Relaxed structures: R-3 MgTiO3(01-12) on C2/c GdNbO4(010)

1 cell of MgTiO3(01-12) on 1 of GdNbO4(010), with [2-1-10] along [001]; the film is strained by +3.4% and −4.7% in the plane and +0.7% along its normal. The learned potential PET-MAD placed the film on the substrate, for up to three pairs of terminations. DFT then relaxed up to 6 Å on each side of the interface, with the rest of the substrate held and the rest of the film rigid, and the same atoms of each slab alone.

The interface (8 Gd, 10 Mg, 8 Nb, 62 O and 10 Ti atoms), relaxed in r2SCAN+rVV10:
98
Lattice="5.095 0 0 0.3977 5.3099 0 0 0 53.76" pbc="T T F"
O 2.804 1.103 7.014
O 5.243 4.219 7.015
Gd 1.473 2.656 8.002
Nb 3.821 0.003 8.06
O 5.049 1.275 8.881
O 2.996 4.035 8.876
O 2.444 1.322 9.691
O 0.505 3.988 9.692
Nb 1.273 0.002 10.463
Gd 4.022 2.656 10.706
O 5.151 0.846 11.581
O 2.889 4.465 11.579
O 2.666 1.815 12.455
O 0.279 3.495 12.455
Gd 3.821 0 13.35
Nb 1.473 2.655 13.597
O 0.322 1.356 14.418
O 2.623 3.954 14.418
O 2.869 1.356 15.123
O 5.171 3.954 15.123
Nb 4.02 2.655 15.944
Gd 1.274 0 16.19
O 5.214 1.815 17.085
O 2.826 3.495 17.085
O 2.628 0.84 17.963
O 5.413 4.47 17.963
Gd 1.473 2.655 18.858
Nb 3.821 0 19.104
O 4.972 1.299 19.925
O 3.068 4.011 19.925
O 2.425 1.299 20.63
O 0.521 4.011 20.63
Nb 1.274 0 21.451
Gd 4.02 2.655 21.697
O 0.08 0.84 22.593
O 2.865 4.47 22.593
O 2.662 1.809 23.481
O 0.292 3.505 23.453
Gd 3.823 0.007 24.355
Nb 1.467 2.665 24.621
O 0.226 1.41 25.419
O 2.712 3.929 25.407
O 5.326 3.937 26.084
O 2.72 1.43 26.193
Nb 4.022 2.71 26.856
Gd 1.631 5.303 27.238
O 3.326 3.95 28.004
O 4.91 1.65 28.078
O 1.234 4.902 29.414
O 1.937 2.135 29.759
Ti 0.356 1.325 30.047
Mg 2.93 3.986 29.986
O 3.702 0.204 30.735
O 4.364 2.73 30.694
Ti 2.812 1.607 31.509
Mg 0.382 4.213 31.5
O 1.056 0.884 31.818
O 2.211 3.544 31.954
O 3.514 1.716 33.248
O 4.674 4.349 33.381
Mg 0.227 0.975 33.688
Ti 2.972 3.635 33.658
O 2.026 5.007 34.434
O 1.337 2.491 34.484
Mg 2.743 1.209 35.228
Ti 0.381 3.862 35.254
O 3.774 3.15 35.533
O 4.554 0.47 35.644
O 1.132 3.99 36.983
O 1.91 1.307 37.094
Ti 0.208 0.595 37.373
Mg 2.941 3.245 37.398
O 4.349 1.961 38.15
O 4.053 4.774 38.196
Mg 0.366 3.488 38.946
Ti 2.702 0.83 38.972
O 0.999 0.119 39.251
O 2.178 2.748 39.362
O 3.453 0.958 40.702
O 4.629 3.585 40.812
Mg 0.167 0.214 41.116
Ti 2.927 2.873 41.091
O 1.282 1.719 41.895
O 1.972 4.239 41.868
Mg 2.69 0.461 42.644
Ti 0.341 3.089 42.679
O 3.73 2.384 42.969
O 4.88 5.002 43.11
O 1.1 3.159 44.372
O 1.856 0.474 44.494
Mg 2.975 2.586 44.882
Ti 0.464 5.079 44.854
O 4.352 1.23 45.605
O 4.107 4.015 45.773
Ti 2.502 0.188 46.22
Mg 0.466 2.717 46.324
O 1.425 4.547 46.592
O 2.122 1.824 46.81

The strained slab of R-3 MgTiO3(01-12) alone (10 Mg, 30 O and 10 Ti atoms), relaxed in r2SCAN+rVV10:
50
Lattice="5.095 0 0 0.3977 5.3099 0 0 0 30.72" pbc="T T F"
O 1.179 4.899 6.728
O 1.897 2.185 6.933
Mg 2.847 4.016 7.196
Ti 0.422 1.239 7.307
O 4.307 2.718 7.753
O 3.655 0.188 7.934
Mg 0.337 4.147 8.644
Ti 2.858 1.654 8.667
O 1.062 0.957 9.037
O 2.205 3.576 9.156
O 3.53 1.736 10.416
O 4.68 4.349 10.559
Ti 2.97 3.649 10.848
Mg 0.228 0.975 10.885
O 2.03 5.019 11.632
O 1.345 2.499 11.676
Mg 2.746 1.214 12.415
Ti 0.385 3.866 12.441
O 3.777 3.155 12.72
O 4.558 0.474 12.831
O 1.136 3.995 14.171
O 1.914 1.311 14.282
Ti 0.212 0.6 14.56
Mg 2.945 3.25 14.586
O 4.353 1.966 15.337
O 4.056 4.779 15.383
Mg 0.369 3.492 16.134
Ti 2.705 0.835 16.16
O 1.003 0.123 16.439
O 2.181 2.752 16.549
O 3.456 0.963 17.889
O 4.632 3.59 18
Mg 0.17 0.218 18.304
Ti 2.93 2.878 18.278
O 1.285 1.724 19.082
O 1.976 4.244 19.055
Mg 2.694 0.465 19.831
Ti 0.344 3.094 19.867
O 3.733 2.388 20.157
O 4.884 5.007 20.297
O 1.104 3.164 21.559
O 1.859 0.479 21.681
Ti 0.467 5.083 22.042
Mg 2.978 2.591 22.07
O 4.355 1.234 22.793
O 4.11 4.02 22.96
Ti 2.505 0.192 23.408
Mg 0.469 2.722 23.512
O 1.429 4.552 23.779
O 2.126 1.829 23.998
